Relaxed point defects in Ag2CdSiSe3S (Cm)

Each is one defect in a periodic cell, named by the atoms that it adds and removes. Nearby atoms may have rearranged, and its site needn't be the most stable one. Unless it was free, the lattice is the bulk crystal's, which may come from another functional.

As in place of one S atom (Ag12AsCd6S5Se18Si6, charge +1), relaxed in r2SCAN+rVV10:
48
Lattice="3.9692 8.1486 -5.9284 4.0808 8.1486 5.9443 8.05 -8.1486 0.016" pbc="T T T"
Ag 4.855 6.654 -5.154
S 7.75 4.077 -4.283
As 12.142 0.714 -4.111
Cd 10.085 4.179 -3.101
Cd 6.553 7.603 -3.055
Si 6.049 3.937 -2.987
Si 10.131 0.225 -2.931
Se 5.444 10.002 -2.321
Se 1.993 1.859 -1.658
Se 5.973 2.06 -1.715
Se 9.812 10.001 -1.74
Se 5.872 -2.402 -1.608
Se 10.017 -1.665 -1.644
Se 9.801 2.018 -1.572
Se 14.323 5.413 -1.553
Se 5.95 5.646 -1.466
Se 10.158 6.363 -1.549
Ag 3.587 -2.436 -0.226
Ag 7.824 -1.339 -0.24
Ag 7.857 -5.846 -0.147
Ag 8.039 6.303 -0.058
Ag 3.985 1.913 0.043
Ag 11.878 2.264 -0.038
Ag 12.28 5.976 -0.038
Ag 11.799 10.37 -0.041
Ag 3.818 6.057 0.123
Ag 7.803 1.875 0.189
Ag 8.418 10.005 0.405
Se 8.259 -3.672 1.276
Se 4.63 -0.271 1.321
S 3.739 3.943 1.449
Se 12.561 8.199 1.406
Se 4.34 8.26 1.425
Se 8.286 4.121 1.474
Se 8.315 12.34 1.524
S 11.841 4.102 1.656
S 7.899 8.03 1.723
S 8.051 0.03 1.822
Si 10.003 -4.157 2.638
Cd 5.981 4.12 2.79
Si 6.243 -0.034 2.928
Si 10.094 3.968 2.886
Cd 10.309 7.935 2.858
Si 6.114 8.225 2.876
Cd 14.071 4.158 2.954
Cd 10.32 -0.351 3.086
Se 9.943 2.115 4.224
Se 5.714 6.389 4.199

As in place of one S atom (Ag24AsCd12S11Se36Si12, charge -1), relaxed in r2SCAN+rVV10:
96
Lattice="-0.0558 12.2229 -5.9364 -7.9385 0 11.8567 8.1615 0 11.8887" pbc="T T T"
Se 2 9.938 -1.681
Se -2.111 10.441 -1.636
Ag -0.078 6.454 -0.096
Ag -0.069 10.051 -0.082
Ag -0.17 2.151 0.086
As -0.174 0.014 1.37
Se 0.352 4.281 1.464
S -0.168 8.225 1.64
Si -1.892 0.009 2.841
Cd -1.885 4.031 2.878
Si 2.124 4.099 2.911
Si -1.91 8.161 2.87
Cd 2.114 8.161 2.871
Si -5.944 12.21 2.899
Cd -1.889 12.221 2.86
Se -1.995 6.337 4.246
Se -2.06 1.81 4.287
Se 2.048 2.271 4.262
Se 2.047 5.921 4.294
Se 6.065 9.913 4.25
Se -2.028 9.965 4.271
Se -6.088 10.38 4.258
Se 2.036 10.421 4.27
Ag -0.029 2.208 5.854
Ag -0.035 5.936 5.927
Ag -4.046 6.302 5.907
Ag -4.107 10.057 5.927
Ag 4.046 10.073 5.928
Ag -0.024 10.336 5.916
Ag -4.108 1.881 5.956
Ag 3.994 1.872 5.967
Ag 3.996 6.364 5.973
Se -3.635 4.09 7.341
Se 4.405 4.114 7.333
Se 0.399 0.015 7.351
Se 0.389 8.141 7.363
Se -3.65 12.204 7.399
Se 4.316 12.204 7.446
S -4.151 0 7.588
S 3.922 0.007 7.605
S -0.122 4.047 7.553
S -4.148 8.151 7.555
S 3.912 8.204 7.607
S -0.124 12.206 7.569
Cd -6.021 12.213 8.681
Si 2.162 0.008 8.814
Cd -5.872 4.028 8.791
Si -1.859 4.061 8.794
Cd 2.169 4.058 8.774
Si 6.162 4.1 8.809
Si -5.87 8.112 8.821
Cd -1.866 8.146 8.785
Si 2.163 8.153 8.823
Si -1.862 12.201 8.809
Cd 6.218 8.22 8.852
Cd 2.114 12.22 8.867
Se -6.026 1.803 10.211
Se 2.099 1.818 10.206
Se -1.987 2.261 10.199
Se 6.09 2.299 10.201
Se -1.94 5.877 10.177
Se 6.079 5.908 10.205
Se -5.922 6.29 10.201
Se 2.073 6.316 10.185
Se 2.039 9.937 10.244
Se -1.96 10.393 10.206
Ag 0.017 1.832 11.825
Ag -4.057 2.141 11.891
Ag 4.091 2.125 11.913
Ag -3.957 5.911 11.879
Ag 4.034 5.888 11.871
Ag 0.031 6.214 11.858
Ag -0.013 10.003 11.915
Ag 4.007 10.337 11.926
Ag -4.006 10.378 11.885
Se 0.444 4.027 13.297
Se -3.604 8.135 13.263
Se 4.491 8.115 13.284
Se 0.441 12.201 13.326
S 3.969 4.043 13.521
S -4.087 4.051 13.507
S -0.081 8.091 13.491
Cd -1.8 4.032 14.733
Si 2.226 4.06 14.746
Si -1.83 8.114 14.715
Cd 2.232 8.173 14.698
Se -1.899 1.785 16.145
Se 2.152 5.898 16.103
Se -1.937 6.308 16.112
Se 2.087 2.28 16.173
Ag 0.079 5.813 17.686
Ag 0.038 2.171 17.859
Ag 0.009 10.096 17.909
Se 0.507 7.958 19.28
S -0.016 4.072 19.457
Cd -1.724 0.004 20.733

As in place of one S atom (Ag24AsCd12S11Se36Si12, atomic moments summing to 0.6 μB), relaxed in r2SCAN+rVV10:
96
Lattice="-0.0558 12.2229 -5.9364 -7.9385 0 11.8567 8.1615 0 11.8887" pbc="T T T"
As -0.106 12.213 -4.362
Si -1.984 12.212 -3.017
Se 2.03 9.927 -1.572
Se -2.115 10.409 -1.604
Ag -0.075 1.846 -0.095
Ag -0.097 9.998 -0.012
Ag -0.055 6.156 0.086
Se 0.354 12.202 1.432
Se 0.313 3.959 1.472
S -0.171 8.115 1.622
S -4.187 12.213 1.614
S 3.87 12.217 1.668
Cd 2.121 8.159 2.848
Cd -1.94 4.049 2.911
Si 2.126 4.044 2.912
Si -1.899 8.117 2.879
Si -5.913 12.216 2.862
Cd -1.897 12.205 2.853
Si 2.122 12.209 2.895
Se 2.005 5.891 4.25
Se -5.97 10.394 4.234
Se -2.039 1.804 4.317
Se 2.091 2.282 4.348
Se -1.988 6.321 4.287
Se -1.999 9.939 4.254
Se 6.009 9.927 4.255
Se 2.041 10.395 4.285
Ag -0.02 2.181 5.922
Ag -4.044 6.297 5.941
Ag 3.994 6.302 5.895
Ag -0.03 10.332 5.939
Ag -4.09 1.903 5.967
Ag 4.081 1.883 6.004
Ag 0.001 5.927 5.969
Ag -4.023 10.042 5.957
Ag 4.01 10.039 5.99
Se -3.614 4.095 7.359
Se 4.417 4.122 7.371
Se 0.383 8.136 7.379
Se -3.616 12.208 7.407
Se 4.381 12.22 7.427
S -0.109 4.042 7.585
S 3.901 8.128 7.59
S -4.153 8.157 7.586
S -0.103 12.212 7.569
Cd -5.873 4.073 8.75
Si -1.846 4.057 8.823
Cd 2.181 4.051 8.814
Si 6.197 4.105 8.81
Cd -1.856 8.131 8.818
Si 2.163 8.13 8.83
Si -5.876 8.172 8.843
Si -1.829 12.208 8.823
Cd 2.145 12.213 8.837
Cd 6.153 8.168 8.872
Cd -5.845 12.21 8.863
Se -5.912 1.819 10.165
Se 2.103 1.796 10.224
Se -1.942 2.241 10.205
Se 6.084 2.287 10.186
Se -1.954 5.864 10.219
Se 6.142 5.886 10.237
Se -6.016 6.315 10.172
Se 2.068 6.315 10.217
Se 2.072 9.933 10.226
Se -1.921 10.397 10.214
Ag -4.045 5.899 11.836
Ag 4.06 5.879 11.847
Ag 0.04 1.88 11.882
Ag -3.966 2.159 11.904
Ag 4.08 2.177 11.911
Ag 0.023 6.26 11.889
Ag 0.035 10.022 11.899
Ag -3.912 10.322 11.936
Ag 3.999 10.269 11.956
Se 0.446 4.069 13.322
Se -3.568 8.081 13.284
Se 4.482 8.068 13.323
Se 0.451 12.216 13.326
S -4.089 4.053 13.514
S 3.957 4.061 13.544
S -0.05 8.138 13.517
Cd -1.8 4.051 14.75
Si -1.798 8.109 14.739
Cd 2.239 8.117 14.742
Si 2.216 4.067 14.781
Cd -1.782 12.217 14.762
Se -1.858 1.794 16.152
Se 2.114 2.262 16.172
Se 2.133 5.88 16.171
Se -1.855 6.316 16.15
Ag 0.079 10.362 17.706
Ag 0.081 2.196 17.86
Ag 0.111 6.074 17.875
Se 0.472 8.259 19.29
S -0.007 4.113 19.421
